Relaxed surfaces of TiGa2Zn (P42/mmc)

Miller indices refer to the conventional cell with roughly a = 3.9 Å, c = 7.9 Å. A slab's termination, or an adsorbate's site, needn't be the most stable one. Unless it was free, the lattice is the bulk crystal's, which may come from another functional.

A (112) slab (20 Ga, 10 Ti and 10 Zn atoms), relaxed in r2SCAN:
40
Lattice="5.4946 0 0 0 9.5906 0 0 0 23.7069" pbc="T T F"
Ga 5.423 0.038 7.132
Ga 1.367 2.421 7.095
Zn 4.124 2.425 7.133
Ga 2.818 4.834 7.132
Ga 1.38 7.217 7.095
Zn 4.118 7.221 7.133
Ti 2.705 0.03 7.486
Ti 0.042 4.825 7.486
Zn 1.324 0.876 9.557
Ga 4.135 0.854 9.559
Ga 0.029 3.211 9.553
Ti 2.764 3.238 9.648
Ga 4.107 5.649 9.559
Zn 1.423 5.671 9.557
Ga 2.719 8.006 9.553
Ti 5.478 8.033 9.648
Ga 2.744 1.684 11.853
Ti 5.48 1.684 11.853
Ga 1.374 4.082 11.853
Zn 4.121 4.082 11.853
Ga 0.003 6.479 11.853
Ti 2.762 6.479 11.853
Ga 1.374 8.877 11.853
Zn 4.121 8.877 11.853
Ti 2.764 0.13 14.058
Ga 4.135 2.515 14.148
Ti 5.478 4.925 14.058
Ga 4.107 7.31 14.148
Ga 0.029 0.157 14.154
Zn 1.324 2.492 14.15
Ga 2.719 4.953 14.154
Zn 1.423 7.288 14.15
Ti 2.705 3.339 16.22
Ti 0.042 8.134 16.22
Ga 1.367 0.947 16.612
Zn 4.124 0.943 16.574
Ga 5.423 3.33 16.575
Ga 1.38 5.742 16.612
Zn 4.118 5.738 16.574
Ga 2.818 8.125 16.575

A (113) slab (48 Ga, 24 Ti and 24 Zn atoms), relaxed in r2SCAN:
96
Lattice="5.4946 0 0 0 22.7788 0 0 0 26.0766" pbc="T T F"
Ga 2.709 1.523 7.304
Ti 5.461 1.453 7.548
Zn 1.384 3.807 7.681
Ga 4.117 3.821 7.667
Zn 4.173 15.216 7.87
Ga 1.327 15.286 7.866
Ga 2.786 17.552 8.003
Ga 0.081 6.12 8.137
Ti 5.491 17.482 8.421
Ti 2.796 6.059 8.503
Ga 4.133 8.443 8.539
Ga 1.374 19.84 8.496
Zn 4.07 19.836 8.546
Zn 1.383 8.44 8.581
Ga 5.431 22.05 8.99
Ga 2.687 10.755 9.053
Ti 2.7 22.193 9.217
Ti 5.474 10.699 9.383
Zn 1.376 13.056 9.422
Ga 4.176 13.022 9.502
Ga 1.358 1.747 9.738
Zn 4.079 1.774 9.738
Ga 2.768 4.047 10.199
Ga 0.031 15.417 10.225
Ti 2.776 15.417 10.18
Ti 0.012 4.074 10.304
Zn 1.426 17.843 10.595
Ga 4.084 17.815 10.605
Ga 1.368 6.43 10.693
Zn 4.176 6.458 10.689
Ga 2.711 20.177 11.041
Ga 5.482 8.737 11.125
Ti 5.471 20.145 11.102
Ti 2.748 8.756 11.224
Ga 4.124 22.512 11.535
Ga 1.396 11.11 11.601
Zn 4.111 11.122 11.609
Zn 1.323 22.51 11.551
Ga 2.779 13.422 11.984
Ti 2.721 2.084 12.128
Ga 5.476 2.098 12.133
Ti 0.026 13.443 12.107
Ga 1.406 15.798 12.535
Zn 4.121 15.789 12.541
Zn 1.371 4.438 12.63
Ga 4.111 4.443 12.621
Ga 0.007 18.162 12.979
Ti 2.764 18.167 12.989
Ti 0.016 6.785 13.088
Ga 2.754 6.791 13.097
Zn 4.119 20.514 13.446
Zn 1.374 9.163 13.536
Ga 4.153 9.155 13.541
Ga 1.364 20.509 13.455
Ga 2.729 0.075 13.943
Ti 5.469 0.089 13.948
Ti 2.774 11.509 13.97
Ga 0.032 11.531 14.093
Ga 1.377 2.44 14.541
Zn 4.07 2.442 14.525
Zn 1.364 13.831 14.467
Ga 4.144 13.843 14.476
Ti 0.001 16.196 14.853
Ti 2.724 4.808 14.975
Ga 5.458 4.775 15.035
Ga 2.735 16.215 14.951
Zn 1.429 18.495 15.388
Ga 4.116 18.523 15.384
Ga 1.337 7.137 15.471
Zn 4.173 7.109 15.482
Ti 2.76 20.878 15.772
Ti 0.029 9.535 15.896
Ga 2.779 9.536 15.852
Ga 0.02 20.905 15.878
Zn 1.332 0.4 16.339
Ga 4.105 0.427 16.338
Ga 1.429 11.931 16.575
Zn 4.124 11.896 16.654
Ti 2.727 14.253 16.694
Ti 5.448 2.76 16.86
Ga 5.434 14.197 17.023
Ga 2.683 2.903 17.087
Zn 1.323 5.116 17.53
Ga 1.386 16.509 17.537
Zn 4.13 16.512 17.495
Ga 4.121 5.112 17.58
Ti 0.049 18.893 17.573
Ti 2.744 7.47 17.655
Ga 2.829 18.832 17.94
Ga 0.039 7.4 18.074
Zn 1.426 9.737 18.207
Ga 4.075 9.666 18.21
Ga 1.37 21.131 18.409
Zn 4.131 21.146 18.396
Ti 2.714 0.721 18.529
Ga 5.456 0.651 18.772

A (001) slab (8 Ga, 4 Ti and 4 Zn atoms), relaxed in r2SCAN with the first 8 atoms held:
16
Lattice="3.8852 0 0 0 3.8852 0 0 0 28.4561" pbc="T T F"
Zn 1.943 0 11.28
Ga 0 1.943 11.28
Ti 0 0 13.245
Ga 1.943 1.943 13.245
Ga 1.943 0 15.211
Zn 0 1.943 15.211
Ti 0 0 17.176
Ga 1.943 1.943 17.176
Ga 1.943 0 7.226
Zn 0 1.943 7.279
Ga 1.943 1.943 9.218
Ti 0 0 9.377
Zn 1.943 0 19.158
Ga 0 1.943 19.173
Ti 0 0 21.009
Ga 1.943 1.943 21.273

A (111) slab (32 Ga, 16 Ti and 16 Zn atoms), relaxed in r2SCAN:
64
Lattice="5.4946 0 0 0 16.6538 0 0 0 25.0738" pbc="T T F"
Ga 2.73 1.649 7.224
Ti 5.47 1.737 7.499
Ga 4.142 16.071 7.835
Zn 1.384 16.092 7.858
Zn 4.139 7.731 8.042
Ga 1.27 7.722 8.089
Ga 2.769 5.548 8.4
Ga 0.088 13.835 8.418
Ti 5.477 5.514 8.798
Ti 2.798 13.933 8.811
Ga 1.408 3.257 9.132
Zn 4.046 3.256 9.124
Zn 1.373 11.603 9.106
Ga 4.159 11.6 9.057
Ga 2.729 9.359 9.515
Ti 5.472 9.281 9.944
Ga 5.471 0.914 9.97
Ti 2.727 0.933 10.052
Zn 1.384 6.967 10.605
Ga 4.06 6.967 10.594
Ga 1.355 15.28 10.591
Zn 4.181 15.304 10.575
Ti 2.725 4.637 11.221
Ga 5.48 4.617 11.245
Ga 2.8 12.974 11.228
Ti 0.034 13.019 11.33
Ga 1.401 10.684 11.784
Zn 4.136 10.702 11.794
Zn 1.343 2.356 11.88
Ga 4.106 2.354 11.89
Ti 2.751 8.403 12.49
Ga 5.493 8.394 12.492
Ti 0.004 0.009 12.584
Ga 2.745 0.017 12.582
Ga 1.359 6.058 13.184
Zn 4.091 6.055 13.194
Zn 1.389 14.363 13.28
Ga 4.148 14.381 13.29
Ti 2.781 12.047 13.744
Ga 2.733 3.794 13.829
Ga 0.053 12.092 13.846
Ti 5.473 3.775 13.853
Ga 1.313 1.445 14.48
Zn 4.131 1.445 14.469
Zn 1.434 9.761 14.499
Ga 4.102 9.785 14.483
Ti 5.474 7.479 15.022
Ga 2.724 7.498 15.104
Ti 2.724 15.784 15.13
Ga 5.476 15.706 15.559
Zn 1.298 5.155 15.95
Ga 4.156 5.155 15.942
Ga 1.411 13.465 16.017
Zn 4.12 13.462 15.967
Ti 2.73 2.897 16.276
Ti 0.051 11.132 16.263
Ga 0.021 2.863 16.674
Ga 2.835 11.23 16.656
Zn 1.392 0.68 17.032
Ga 4.017 0.689 16.984
Ga 1.394 8.994 17.239
Zn 4.131 8.973 17.216
Ti 2.723 6.675 17.575
Ga 5.477 6.763 17.85
